Relaxed structures from a DFT study of interstitial H at the single Shockley stacking fault (3,1) on (0001) in SiC (P63mc); 4H polytype

They can include metastable forms, forms that only their symmetry keeps from distorting, and reference structures, such as a clean host or a free molecule. Many lattices were held, and may come from another functional. Learned potentials proposed many of the starting structures, and made any amorphous part.

A periodic cell with the fault and a point defect at one site (144 C, 1 H and 144 Si atoms, charge +1), relaxed in r2SCAN:
289
Lattice="9.2277 -5.3276 0 0 10.6552 0 -1.538 -0.8879 30.2142" pbc="T T T"
Si 4.615 -2.664 0
Si 7.691 -2.664 0
Si 0.001 -0.001 0
Si 3.077 -0.001 0.001
Si 6.153 -0.001 0
Si 1.539 2.663 0.001
Si 4.615 2.663 0
Si 7.691 2.663 0
Si 0.001 5.327 0
Si 3.077 5.327 0
Si 6.153 5.327 0
Si 1.539 7.991 0
C 4.614 -2.664 1.895
C 7.689 -2.664 1.895
C 0 0 1.896
C 3.076 0 1.896
C 6.152 0 1.895
C 1.538 2.663 1.896
C 4.614 2.663 1.895
C 7.689 2.663 1.895
C 0 5.327 1.895
C 3.076 5.327 1.895
C 6.151 5.327 1.895
C 1.538 7.991 1.895
Si 7.689 -4.44 2.514
Si 3.075 -1.776 2.514
Si 6.151 -1.776 2.514
Si 1.537 0.887 2.514
Si 4.613 0.888 2.514
Si 7.689 0.888 2.514
Si -0.001 3.552 2.514
Si 3.075 3.551 2.514
Si 6.151 3.551 2.514
Si 1.537 6.215 2.514
Si 4.613 6.215 2.514
Si -0.001 8.879 2.514
C 7.687 -4.44 4.405
C 3.073 -1.776 4.405
C 6.148 -1.776 4.404
C 1.535 0.888 4.405
C 4.611 0.888 4.405
C 7.686 0.888 4.404
C -0.003 3.552 4.405
C 3.073 3.552 4.405
C 6.149 3.552 4.404
C 1.535 6.215 4.404
C 4.611 6.215 4.404
C -0.003 8.879 4.405
Si 6.148 -3.552 5.028
Si 1.534 -0.889 5.028
Si 4.61 -0.888 5.029
Si 7.686 -0.888 5.028
Si -0.004 1.776 5.028
Si 3.073 1.776 5.028
Si 6.148 1.776 5.029
Si 1.535 4.44 5.028
Si 4.611 4.44 5.029
Si 7.686 4.439 5.028
Si -0.004 7.102 5.029
Si 3.072 7.103 5.029
C 6.145 -3.551 6.927
C 1.532 -0.888 6.928
C 4.608 -0.888 6.928
C 7.683 -0.887 6.927
C -0.006 1.776 6.928
C 3.071 1.776 6.928
C 6.147 1.777 6.927
C 1.533 4.44 6.927
C 4.61 4.441 6.927
C 7.684 4.44 6.927
C -0.006 7.102 6.927
C 3.07 7.103 6.927
Si 7.681 -4.439 7.539
Si 3.071 -1.777 7.541
Si 6.146 -1.775 7.544
Si 1.532 0.889 7.538
Si 4.61 0.889 7.541
Si 7.684 0.888 7.544
Si -0.007 3.554 7.539
Si 3.072 3.554 7.54
Si 6.147 3.552 7.544
Si 1.533 6.216 7.544
Si 4.608 6.216 7.545
Si -0.006 8.877 7.54
C 7.678 -4.437 9.433
C 3.07 -1.778 9.437
C 6.145 -1.774 9.439
C 1.53 0.89 9.442
C 4.611 0.89 9.437
C 7.683 0.889 9.439
C -0.01 3.557 9.433
C 3.074 3.556 9.435
C 6.146 3.553 9.439
C 1.532 6.216 9.439
C 4.607 6.217 9.439
C -0.007 8.875 9.435
Si -0.022 -0.008 10.035
Si 3.08 -0.004 10.041
Si 1.532 2.683 10.035
Si 4.609 -2.663 10.065
Si 7.682 -2.661 10.06
Si 6.147 0.001 10.065
Si 4.61 2.667 10.063
Si 7.682 2.663 10.066
Si -0.007 5.333 10.063
Si 3.071 5.331 10.066
Si 6.142 5.328 10.063
Si 1.532 7.99 10.063
C -0.031 -0.01 11.948
C 1.529 2.692 11.948
C 4.606 -2.66 11.965
C 7.683 -2.661 11.961
C 3.065 0.005 11.954
C 6.144 0.002 11.965
C 4.611 2.668 11.963
C 7.686 2.667 11.966
C -0.007 5.333 11.962
C 3.071 5.327 11.967
C 6.143 5.329 11.962
C 1.532 7.99 11.963
Si 1.484 0.916 12.361
Si 7.668 -4.433 12.582
Si 3.066 -1.787 12.587
Si 6.144 -1.773 12.589
Si 4.619 0.901 12.587
Si 7.685 0.891 12.589
Si -0.017 3.566 12.582
Si 3.084 3.557 12.592
Si 6.151 3.555 12.59
Si 1.534 6.213 12.59
Si 4.608 6.217 12.589
Si -0.002 8.868 12.592
H 2.313 0.474 13.794
C 7.701 -4.445 14.468
C 3.074 -1.776 14.483
C 6.154 -1.776 14.478
C 1.589 0.859 14.549
C 4.613 0.891 14.484
C 7.694 0.883 14.478
C 0.01 3.548 14.468
C 3.081 3.555 14.484
C 6.156 3.551 14.479
C 1.541 6.214 14.479
C 4.621 6.215 14.478
C 0.001 8.875 14.484
Si 6.156 -3.551 15.109
Si 4.62 -0.89 15.117
Si 7.692 -0.89 15.109
Si -0.014 1.787 15.089
Si 6.163 1.776 15.112
Si 1.543 4.443 15.113
Si 4.625 4.445 15.114
Si 7.691 4.435 15.113
Si 0.002 7.093 15.114
Si 3.082 7.095 15.112
Si 1.53 -0.956 15.173
Si 3.133 1.82 15.178
C 6.163 -3.555 16.991
C 1.546 -0.902 17.025
C 4.622 -0.89 16.997
C 7.7 -0.893 16.991
C 0.025 1.764 16.97
C 3.095 1.78 17.028
C 6.162 1.773 16.996
C 1.546 4.437 16.995
C 4.624 4.438 16.997
C 7.698 4.437 16.995
C 0.009 7.099 16.997
C 3.085 7.099 16.996
Si 4.624 -2.668 17.633
Si 7.702 -2.669 17.622
Si 0.005 -0.007 17.637
Si 3.091 -0.006 17.646
Si 6.163 -0.003 17.633
Si 1.548 2.667 17.638
Si 4.636 2.668 17.649
Si 7.7 2.66 17.634
Si 0.008 5.324 17.633
Si 3.086 5.324 17.634
Si 6.161 5.326 17.633
Si 1.547 7.975 17.648
C 4.623 -2.667 19.519
C 7.703 -2.669 19.511
C 0.008 -0.001 19.52
C 3.086 -0.003 19.526
C 6.162 -0.003 19.519
C 1.545 2.661 19.52
C 4.627 2.663 19.529
C 7.7 2.662 19.52
C 0.009 5.325 19.519
C 3.085 5.324 19.52
C 6.161 5.325 19.519
C 1.547 7.985 19.528
Si 6.162 -3.555 20.152
Si 1.546 -0.892 20.157
Si 4.625 -0.892 20.156
Si 7.7 -0.892 20.152
Si 0.009 1.773 20.156
Si 3.085 1.774 20.157
Si 6.163 1.773 20.158
Si 1.546 4.438 20.156
Si 4.623 4.439 20.158
Si 7.698 4.437 20.155
Si 0.008 7.099 20.158
Si 3.086 7.099 20.158
C 6.16 -3.554 22.04
C 1.545 -0.89 22.043
C 4.621 -0.89 22.043
C 7.697 -0.892 22.04
C 0.007 1.774 22.042
C 3.083 1.774 22.043
C 6.16 1.773 22.044
C 1.545 4.438 22.042
C 4.622 4.439 22.044
C 7.697 4.437 22.042
C 0.007 7.1 22.044
C 3.084 7.101 22.044
Si 4.622 -2.666 22.67
Si 7.697 -2.666 22.67
Si 0.007 -0.002 22.671
Si 3.083 -0.002 22.671
Si 6.16 -0.003 22.67
Si 1.545 2.662 22.671
Si 4.621 2.662 22.671
Si 7.697 2.662 22.672
Si 0.007 5.325 22.67
Si 3.083 5.326 22.672
Si 6.159 5.326 22.67
Si 1.545 7.989 22.671
C 4.62 -2.665 24.553
C 7.695 -2.665 24.553
C 0.005 -0.001 24.553
C 3.081 -0.001 24.553
C 6.158 -0.002 24.553
C 1.543 2.663 24.553
C 4.619 2.663 24.553
C 7.695 2.663 24.554
C 0.005 5.326 24.553
C 3.081 5.326 24.554
C 6.157 5.327 24.553
C 1.543 7.99 24.553
Si 7.695 -4.441 25.186
Si 3.081 -1.777 25.185
Si 6.157 -1.777 25.185
Si 1.543 0.887 25.185
Si 4.619 0.887 25.185
Si 7.695 0.887 25.185
Si 0.005 3.55 25.186
Si 3.081 3.55 25.186
Si 6.157 3.551 25.186
Si 1.543 6.214 25.185
Si 4.619 6.214 25.185
Si 0.005 8.878 25.186
C 7.693 -4.441 27.077
C 3.079 -1.777 27.076
C 6.155 -1.777 27.077
C 1.541 0.887 27.077
C 4.617 0.887 27.076
C 7.693 0.887 27.077
C 0.003 3.55 27.077
C 3.079 3.55 27.077
C 6.155 3.551 27.077
C 1.541 6.214 27.077
C 4.617 6.214 27.077
C 0.004 8.878 27.077
Si 4.617 -2.665 27.699
Si 7.693 -2.665 27.7
Si 0.003 -0.001 27.7
Si 3.079 -0.001 27.699
Si 6.155 -0.001 27.699
Si 1.541 2.663 27.7
Si 4.617 2.663 27.7
Si 7.693 2.663 27.7
Si 0.003 5.326 27.7
Si 3.079 5.326 27.699
Si 6.155 5.327 27.7
Si 1.541 7.99 27.7
C 4.616 -2.664 29.587
C 7.692 -2.664 29.587
C 0.002 -0.001 29.587
C 3.078 -0.001 29.586
C 6.154 -0.001 29.586
C 1.54 2.663 29.587
C 4.616 2.663 29.587
C 7.692 2.663 29.587
C 0.002 5.327 29.587
C 3.078 5.327 29.586
C 6.154 5.327 29.587
C 1.54 7.991 29.587

A periodic cell with the fault and a point defect at one site (144 C, 1 H and 144 Si atoms, charge +1), relaxed in r2SCAN:
289
Lattice="9.2277 -5.3276 0 0 10.6552 0 -1.538 -0.8879 30.2142" pbc="T T T"
Si 4.615 -2.665 0.002
Si 7.691 -2.665 0.002
Si 0.001 -0.001 0.002
Si 3.077 -0.001 0.001
Si 6.153 -0.001 0.002
Si 1.539 2.663 0.001
Si 4.615 2.663 0.001
Si 7.691 2.663 0.002
Si 0.001 5.327 0.002
Si 3.077 5.327 0.002
Si 6.153 5.327 0.001
Si 1.539 7.991 0.002
C 4.613 -2.664 1.894
C 7.689 -2.664 1.894
C -0.001 -0.001 1.894
C 3.075 -0.001 1.894
C 6.151 0 1.894
C 1.537 2.663 1.894
C 4.613 2.663 1.894
C 7.689 2.663 1.894
C -0.001 5.327 1.894
C 3.075 5.327 1.894
C 6.151 5.327 1.894
C 1.537 7.991 1.894
Si 7.688 -4.44 2.515
Si 3.074 -1.776 2.515
Si 6.15 -1.776 2.515
Si 1.536 0.887 2.515
Si 4.612 0.887 2.515
Si 7.688 0.887 2.515
Si -0.001 3.551 2.515
Si 3.074 3.551 2.515
Si 6.15 3.551 2.515
Si 1.536 6.215 2.515
Si 4.612 6.215 2.515
Si -0.001 8.879 2.515
C 7.686 -4.44 4.404
C 3.072 -1.776 4.404
C 6.148 -1.776 4.404
C 1.534 0.887 4.404
C 4.61 0.887 4.404
C 7.686 0.887 4.404
C -0.004 3.551 4.404
C 3.072 3.551 4.404
C 6.148 3.551 4.403
C 1.534 6.215 4.404
C 4.61 6.215 4.403
C -0.004 8.879 4.404
Si 6.147 -3.552 5.03
Si 1.533 -0.889 5.03
Si 4.609 -0.888 5.03
Si 7.685 -0.889 5.03
Si -0.004 1.775 5.03
Si 3.071 1.775 5.03
Si 6.147 1.775 5.03
Si 1.534 4.439 5.03
Si 4.609 4.439 5.03
Si 7.685 4.439 5.03
Si -0.005 7.103 5.03
Si 3.071 7.103 5.03
C 6.146 -3.552 6.926
C 1.532 -0.888 6.926
C 4.608 -0.888 6.926
C 7.684 -0.888 6.926
C -0.005 1.776 6.927
C 3.07 1.776 6.926
C 6.146 1.776 6.926
C 1.533 4.44 6.926
C 4.608 4.44 6.926
C 7.684 4.439 6.926
C -0.006 7.103 6.926
C 3.07 7.103 6.926
Si 7.684 -4.44 7.542
Si 3.07 -1.776 7.544
Si 6.145 -1.776 7.543
Si 1.533 0.888 7.543
Si 4.608 0.888 7.544
Si 7.683 0.888 7.543
Si -0.006 3.552 7.543
Si 3.071 3.552 7.543
Si 6.146 3.551 7.543
Si 1.532 6.216 7.543
Si 4.608 6.216 7.543
Si -0.006 8.879 7.543
C 7.683 -4.439 9.436
C 3.07 -1.775 9.437
C 6.145 -1.774 9.436
C 1.533 0.889 9.437
C 4.608 0.889 9.437
C 7.683 0.889 9.436
C -0.006 3.554 9.436
C 3.071 3.553 9.436
C 6.146 3.552 9.436
C 1.532 6.217 9.436
C 4.607 6.217 9.436
C -0.006 8.879 9.436
Si 4.607 -2.663 10.061
Si 7.682 -2.662 10.055
Si -0.006 -0.001 10.056
Si 3.071 0 10.058
Si 6.146 0.002 10.061
Si 1.533 2.666 10.056
Si 4.608 2.665 10.061
Si 7.683 2.665 10.06
Si -0.006 5.332 10.056
Si 3.069 5.329 10.06
Si 6.143 5.327 10.056
Si 1.532 7.992 10.061
C 4.607 -2.662 11.961
C 7.682 -2.661 11.957
C -0.007 0 11.958
C 3.072 0.001 11.961
C 6.145 0.003 11.961
C 1.533 2.667 11.958
C 4.608 2.665 11.962
C 7.683 2.667 11.96
C -0.006 5.336 11.957
C 3.069 5.33 11.96
C 6.14 5.326 11.956
C 1.532 7.993 11.962
Si 7.674 -4.443 12.551
Si 3.069 -1.775 12.58
Si 6.143 -1.772 12.576
Si 1.535 0.888 12.559
Si 4.608 0.891 12.58
Si 7.682 0.893 12.578
Si -0.006 3.565 12.552
Si 3.072 3.556 12.577
Si 6.146 3.552 12.58
Si 1.533 6.218 12.58
Si 4.605 6.218 12.577
Si -0.006 8.878 12.577
C 7.662 -4.446 14.459
C 3.069 -1.771 14.476
C 6.144 -1.771 14.472
C 1.522 0.897 14.469
C 4.605 0.891 14.476
C 7.683 0.894 14.472
C -0.009 3.576 14.46
C 3.073 3.557 14.473
C 6.148 3.556 14.476
C 1.533 6.216 14.476
C 4.605 6.218 14.472
C -0.006 8.879 14.473
Si -0.056 1.806 14.923
Si 6.131 -3.545 15.092
Si 1.528 -0.897 15.097
Si 4.606 -0.884 15.1
Si 7.674 -0.874 15.091
Si 3.08 1.79 15.097
Si 6.147 1.779 15.099
Si 1.544 4.445 15.101
Si 4.612 4.444 15.1
Si 7.687 4.43 15.101
Si -0.004 7.103 15.1
Si 3.071 7.106 15.099
H 0.827 1.328 16.354
C 6.165 -3.558 16.98
C 1.535 -0.888 16.996
C 4.615 -0.888 16.989
C 7.702 -0.894 16.98
C 0.052 1.746 17.035
C 3.074 1.78 16.996
C 6.156 1.77 16.988
C 1.543 4.445 16.994
C 4.618 4.439 16.99
C 7.688 4.433 16.993
C 0.004 7.103 16.99
C 3.084 7.104 16.989
Si 4.619 -2.662 17.625
Si 7.673 -2.651 17.606
Si 3.082 -0.003 17.636
Si 6.153 -0.004 17.625
Si 4.625 2.662 17.628
Si 7.69 2.652 17.628
Si 0.007 5.332 17.628
Si 3.087 5.334 17.628
Si 6.153 5.321 17.628
Si 1.546 7.984 17.628
Si -0.013 -0.072 17.687
Si 1.596 2.714 17.692
C 4.625 -2.668 19.512
C 7.712 -2.676 19.49
C 0.005 -0.014 19.543
C 3.082 -0.003 19.521
C 6.161 -0.007 19.512
C 1.554 2.667 19.546
C 4.623 2.659 19.517
C 7.696 2.659 19.517
C 0.009 5.325 19.516
C 3.084 5.325 19.517
C 6.159 5.322 19.515
C 1.547 7.987 19.517
Si 6.162 -3.559 20.145
Si 7.701 -0.892 20.146
Si 1.552 -0.899 20.165
Si 4.624 -0.893 20.152
Si 0.011 1.77 20.16
Si 3.094 1.769 20.165
Si 6.161 1.769 20.153
Si 1.547 4.448 20.167
Si 4.621 4.435 20.154
Si 7.688 4.428 20.166
Si 0.007 7.101 20.154
Si 3.086 7.1 20.153
C 6.162 -3.555 22.033
C 1.546 -0.893 22.046
C 4.621 -0.892 22.039
C 7.697 -0.895 22.033
C 0.007 1.772 22.041
C 3.084 1.771 22.046
C 6.159 1.77 22.039
C 1.545 4.439 22.047
C 4.62 4.436 22.04
C 7.694 4.434 22.046
C 0.006 7.1 22.04
C 3.084 7.1 22.039
Si 4.622 -2.668 22.668
Si 7.696 -2.668 22.67
Si 0.006 -0.006 22.673
Si 3.084 -0.005 22.674
Si 6.159 -0.005 22.668
Si 1.546 2.661 22.673
Si 4.622 2.66 22.673
Si 7.695 2.658 22.673
Si 0.005 5.325 22.671
Si 3.084 5.326 22.673
Si 6.157 5.325 22.671
Si 1.545 7.986 22.673
C 4.62 -2.667 24.549
C 6.158 -0.003 24.549
C 7.695 -2.667 24.55
C 0.005 -0.003 24.552
C 3.082 -0.003 24.553
C 1.543 2.661 24.552
C 4.62 2.661 24.552
C 7.695 2.66 24.553
C 0.004 5.325 24.551
C 3.081 5.325 24.553
C 6.156 5.326 24.551
C 1.543 7.988 24.552
Si 7.694 -4.442 25.186
Si 3.081 -1.779 25.186
Si 6.157 -1.778 25.185
Si 1.543 0.885 25.187
Si 4.62 0.885 25.186
Si 7.694 0.885 25.187
Si 0.005 3.549 25.186
Si 3.081 3.549 25.187
Si 6.157 3.55 25.187
Si 1.542 6.212 25.187
Si 4.619 6.214 25.187
Si 0.005 8.876 25.187
C 7.693 -4.442 27.075
C 3.079 -1.778 27.075
C 6.155 -1.778 27.075
C 1.541 0.886 27.075
C 4.617 0.886 27.075
C 7.692 0.886 27.076
C 0.003 3.549 27.075
C 3.079 3.549 27.075
C 6.155 3.55 27.075
C 1.54 6.213 27.075
C 4.617 6.214 27.076
C 0.003 8.877 27.075
Si 4.617 -2.666 27.701
Si 7.692 -2.666 27.701
Si 0.003 -0.002 27.701
Si 3.079 -0.002 27.701
Si 6.155 -0.002 27.701
Si 1.541 2.662 27.701
Si 4.617 2.662 27.701
Si 7.693 2.662 27.701
Si 0.002 5.325 27.701
Si 3.079 5.326 27.701
Si 6.155 5.326 27.701
Si 1.541 7.989 27.701
C 4.615 -2.665 29.586
C 7.691 -2.665 29.585
C 0.001 -0.001 29.585
C 3.077 -0.001 29.585
C 6.153 -0.001 29.586
C 1.539 2.663 29.585
C 4.615 2.663 29.585
C 7.691 2.663 29.585
C 0.001 5.326 29.586
C 3.077 5.327 29.585
C 6.153 5.327 29.585
C 1.539 7.99 29.585

A periodic cell with the fault and a point defect at one site (144 C, 1 H and 144 Si atoms, charge +1), relaxed in r2SCAN:
289
Lattice="9.2277 -5.3276 0 0 10.6552 0 -1.538 -0.8879 30.2142" pbc="T T T"
Si 4.614 -2.663 -0.001
Si 7.689 -2.663 -0.001
Si 0 0.001 -0.001
Si 3.076 0.001 -0.001
Si 6.151 0.001 -0.001
Si 1.538 2.665 -0.001
Si 4.614 2.665 -0.001
Si 7.69 2.665 -0.001
Si 0 5.328 -0.001
Si 3.076 5.329 -0.001
Si 6.152 5.328 -0.001
Si 1.538 7.992 -0.001
C 4.612 -2.663 1.893
C 7.688 -2.663 1.894
C -0.002 0.001 1.893
C 3.074 0.001 1.893
C 6.15 0.001 1.893
C 1.536 2.665 1.894
C 4.612 2.665 1.894
C 7.688 2.665 1.893
C -0.002 5.329 1.894
C 3.074 5.329 1.894
C 6.15 5.329 1.893
C 1.536 7.993 1.894
Si 7.688 -4.438 2.512
Si 3.074 -1.775 2.512
Si 6.149 -1.774 2.512
Si 1.536 0.889 2.512
Si 4.612 0.889 2.512
Si 7.687 0.889 2.512
Si -0.003 3.553 2.512
Si 3.073 3.553 2.512
Si 6.15 3.553 2.512
Si 1.535 6.217 2.512
Si 4.612 6.217 2.512
Si -0.002 8.881 2.512
C 7.685 -4.438 4.402
C 3.071 -1.774 4.402
C 6.147 -1.774 4.402
C 1.534 0.889 4.403
C 4.609 0.89 4.403
C 7.685 0.89 4.402
C -0.005 3.554 4.403
C 3.071 3.554 4.403
C 6.147 3.554 4.403
C 1.533 6.218 4.403
C 4.61 6.217 4.403
C -0.005 8.881 4.402
Si 6.147 -3.55 5.026
Si 1.533 -0.887 5.026
Si 4.609 -0.887 5.027
Si 7.684 -0.886 5.026
Si -0.005 1.777 5.026
Si 3.071 1.778 5.026
Si 6.147 1.778 5.026
Si 1.532 4.442 5.026
Si 4.609 4.442 5.026
Si 7.685 4.442 5.027
Si -0.006 7.106 5.026
Si 3.071 7.106 5.026
C 6.147 -3.549 6.925
C 1.531 -0.888 6.925
C 4.607 -0.886 6.925
C 7.681 -0.885 6.924
C -0.007 1.778 6.925
C 3.069 1.778 6.926
C 6.144 1.778 6.925
C 1.53 4.443 6.925
C 4.607 4.442 6.926
C 7.684 4.443 6.925
C -0.008 7.107 6.924
C 3.07 7.106 6.925
Si 7.683 -4.437 7.542
Si 3.07 -1.774 7.542
Si 6.145 -1.773 7.542
Si 1.53 0.887 7.537
Si 4.607 0.889 7.539
Si 7.682 0.891 7.541
Si -0.01 3.555 7.537
Si 3.068 3.555 7.535
Si 6.147 3.555 7.539
Si 1.529 6.22 7.537
Si 4.609 6.22 7.537
Si -0.007 8.882 7.542
C 7.683 -4.437 9.437
C 3.069 -1.773 9.437
C 6.144 -1.772 9.437
C 1.53 0.886 9.432
C 4.607 0.888 9.434
C 7.682 0.892 9.436
C -0.013 3.556 9.431
C 3.067 3.556 9.44
C 6.148 3.557 9.434
C 1.527 6.223 9.431
C 4.611 6.222 9.432
C -0.008 8.883 9.437
Si 1.515 2.658 10.032
Si 4.617 2.661 10.038
Si 3.069 5.35 10.032
Si 4.608 -2.658 10.064
Si 7.679 -2.661 10.061
Si -0.009 0.001 10.064
Si 3.069 0.001 10.061
Si 6.146 0.002 10.063
Si 7.684 2.667 10.063
Si -0.009 5.332 10.058
Si 6.147 5.332 10.061
Si 1.53 7.999 10.061
C 1.506 2.656 11.945
C 3.067 5.359 11.946
C 4.608 -2.663 11.964
C 7.681 -2.66 11.96
C -0.004 0.005 11.964
C 3.07 0.001 11.961
C 6.144 0.006 11.963
C 4.603 2.671 11.951
C 7.681 2.668 11.963
C -0.007 5.332 11.958
C 6.148 5.334 11.961
C 1.531 7.998 11.96
Si 3.023 3.582 12.352
Si 7.688 -4.434 12.588
Si 3.071 -1.776 12.588
Si 6.146 -1.773 12.587
Si 1.536 0.878 12.591
Si 4.603 0.878 12.585
Si 7.682 0.893 12.587
Si -0.022 3.56 12.58
Si 6.156 3.566 12.585
Si 1.52 6.232 12.58
Si 4.622 6.223 12.591
Si -0.005 8.884 12.587
H 3.834 3.129 13.787
C 7.693 -4.439 14.477
C 3.079 -1.777 14.477
C 6.158 -1.775 14.476
C 1.539 0.884 14.482
C 4.611 0.889 14.482
C 7.692 0.889 14.476
C 0.01 3.548 14.467
C 6.151 3.556 14.482
C 1.548 6.212 14.466
C 4.618 6.219 14.482
C 0.004 8.876 14.476
C 3.127 3.524 14.552
Si 6.163 -3.546 15.112
Si 1.54 -0.898 15.112
Si 4.62 -0.895 15.111
Si 7.694 -0.886 15.107
Si 0.001 1.772 15.111
Si 6.158 1.774 15.115
Si 7.701 4.441 15.111
Si 1.523 4.451 15.087
Si 0.002 7.102 15.107
Si 3.081 7.108 15.111
Si 3.068 1.708 15.173
Si 4.671 4.483 15.175
C 6.161 -3.553 16.995
C 1.546 -0.892 16.995
C 4.623 -0.892 16.995
C 7.701 -0.891 16.989
C 0.008 1.774 16.993
C 3.084 1.761 17.025
C 6.16 1.774 16.995
C 1.563 4.428 16.969
C 4.633 4.444 17.026
C 7.7 4.437 16.994
C 0.01 7.099 16.989
C 3.084 7.101 16.993
Si 4.624 -2.667 17.632
Si 7.698 -2.665 17.631
Si 0.01 -0.003 17.632
Si 3.085 -0.017 17.647
Si 6.162 -0.004 17.631
Si 1.542 2.657 17.635
Si 4.628 2.658 17.644
Si 7.7 2.661 17.631
Si 0.012 5.323 17.621
Si 3.086 5.33 17.636
Si 6.174 5.332 17.647
Si 1.545 7.988 17.631
C 4.622 -2.667 19.519
C 7.698 -2.666 19.517
C 0.009 -0.002 19.519
C 3.084 -0.007 19.527
C 6.161 -0.003 19.517
C 1.545 2.663 19.519
C 4.623 2.661 19.524
C 7.699 2.661 19.517
C 0.012 5.322 19.509
C 3.082 5.325 19.519
C 6.164 5.327 19.527
C 1.546 7.988 19.517
Si 6.16 -3.552 20.156
Si 1.545 -0.892 20.156
Si 4.624 -0.893 20.156
Si 7.699 -0.891 20.15
Si 0.007 1.773 20.154
Si 3.083 1.772 20.156
Si 6.162 1.772 20.155
Si 1.546 4.437 20.154
Si 4.622 4.438 20.156
Si 7.7 4.436 20.156
Si 0.009 7.099 20.15
Si 3.083 7.102 20.154
C 6.158 -3.553 22.042
C 1.543 -0.891 22.042
C 4.621 -0.891 22.042
C 7.697 -0.89 22.038
C 0.006 1.773 22.041
C 3.081 1.773 22.042
C 6.158 1.773 22.041
C 1.544 4.437 22.041
C 4.62 4.438 22.042
C 7.697 4.436 22.042
C 0.006 7.1 22.038
C 3.082 7.101 22.041
Si 4.62 -2.666 22.67
Si 7.696 -2.666 22.669
Si 0.006 -0.003 22.67
Si 3.082 -0.003 22.669
Si 6.158 -0.003 22.669
Si 1.543 2.661 22.67
Si 4.62 2.661 22.669
Si 7.696 2.66 22.669
Si 0.006 5.325 22.668
Si 3.081 5.325 22.669
Si 6.158 5.325 22.669
Si 1.543 7.988 22.669
C 4.618 -2.665 24.552
C 7.694 -2.665 24.551
C 0.004 -0.001 24.552
C 3.08 -0.001 24.552
C 6.156 -0.002 24.551
C 1.542 2.663 24.552
C 4.618 2.662 24.551
C 7.694 2.662 24.552
C 0.004 5.326 24.551
C 3.08 5.326 24.552
C 6.156 5.326 24.552
C 1.542 7.99 24.551
Si 7.694 -4.441 25.184
Si 3.079 -1.777 25.184
Si 6.156 -1.777 25.184
Si 1.542 0.887 25.184
Si 4.618 0.886 25.184
Si 7.694 0.887 25.184
Si 0.004 3.551 25.184
Si 3.08 3.551 25.184
Si 6.156 3.55 25.184
Si 1.541 6.214 25.184
Si 4.618 6.214 25.184
Si 0.004 8.878 25.184
C 7.692 -4.44 27.075
C 3.077 -1.776 27.075
C 6.153 -1.776 27.075
C 1.54 0.888 27.075
C 4.616 0.888 27.075
C 7.692 0.887 27.075
C 0.002 3.551 27.075
C 3.078 3.551 27.075
C 6.154 3.551 27.075
C 1.54 6.215 27.075
C 4.616 6.215 27.075
C 0.002 8.879 27.075
Si 4.615 -2.664 27.698
Si 7.691 -2.664 27.698
Si 0.002 0 27.698
Si 3.077 0 27.698
Si 6.153 0 27.698
Si 1.539 2.664 27.698
Si 4.616 2.664 27.698
Si 7.691 2.663 27.698
Si 0.001 5.327 27.698
Si 3.077 5.327 27.698
Si 6.153 5.327 27.698
Si 1.539 7.991 27.698
C 4.614 -2.663 29.585
C 7.69 -2.663 29.585
C 0 0.001 29.585
C 3.076 0.001 29.585
C 6.152 0.001 29.585
C 1.538 2.665 29.585
C 4.614 2.665 29.585
C 7.69 2.664 29.585
C 0 5.328 29.585
C 3.076 5.328 29.585
C 6.152 5.328 29.585
C 1.538 7.992 29.585
